Relaxed surfaces of SrTh3CN3 (Pm-3m)

Miller indices refer to the conventional cell with roughly a = 5.2 Å. A slab's termination, or an adsorbate's site, needn't be the most stable one. Unless it was free, the lattice is the bulk crystal's, which may come from another functional.

A (100) slab with OH added as an adsorbate (2 C, 1 H, 6 N, 1 O, 2 Sr and 6 Th atoms), relaxed in RPBE with the first 8 atoms held:
18
Lattice="5.2813 0 0 0 5.2813 0 0 0 23.542" pbc="T T F"
N 0.116 5.166 6.579
C 2.638 2.644 6.745
Th 0.02 2.672 6.695
Th 2.609 5.261 6.695
Sr 0 0 9.201
N 2.641 0 9.201
N 0 2.641 9.201
Th 2.641 2.641 9.201
C 2.618 2.664 11.778
N 0.057 5.225 11.932
Th 0.006 2.648 11.958
Th 2.633 5.275 11.957
N 2.631 0.27 14.274
N 5.011 2.65 14.274
Th 2.74 2.541 14.735
Sr 0.023 5.259 14.711
O 2.488 2.793 16.921
H 2.469 2.812 17.886

A (100) slab (2 C, 6 N, 2 Sr and 6 Th atoms), relaxed in RPBE with the first 8 atoms held:
16
Lattice="5.2813 0 0 0 5.2813 0 0 0 23.542" pbc="T T F"
N 0.116 5.166 6.579
C 2.638 2.644 6.745
Th 0.02 2.672 6.695
Th 2.609 5.261 6.695
Sr 0 0 9.201
N 2.641 0 9.201
N 0 2.641 9.201
Th 2.641 2.641 9.201
Th 2.626 0.001 11.885
Th 5.281 2.655 11.885
N 0.037 5.245 11.903
C 2.638 2.644 12.052
N 2.652 0.247 14.27
N 5.035 2.63 14.27
Th 2.743 2.538 14.461
Sr 0.016 5.266 14.57
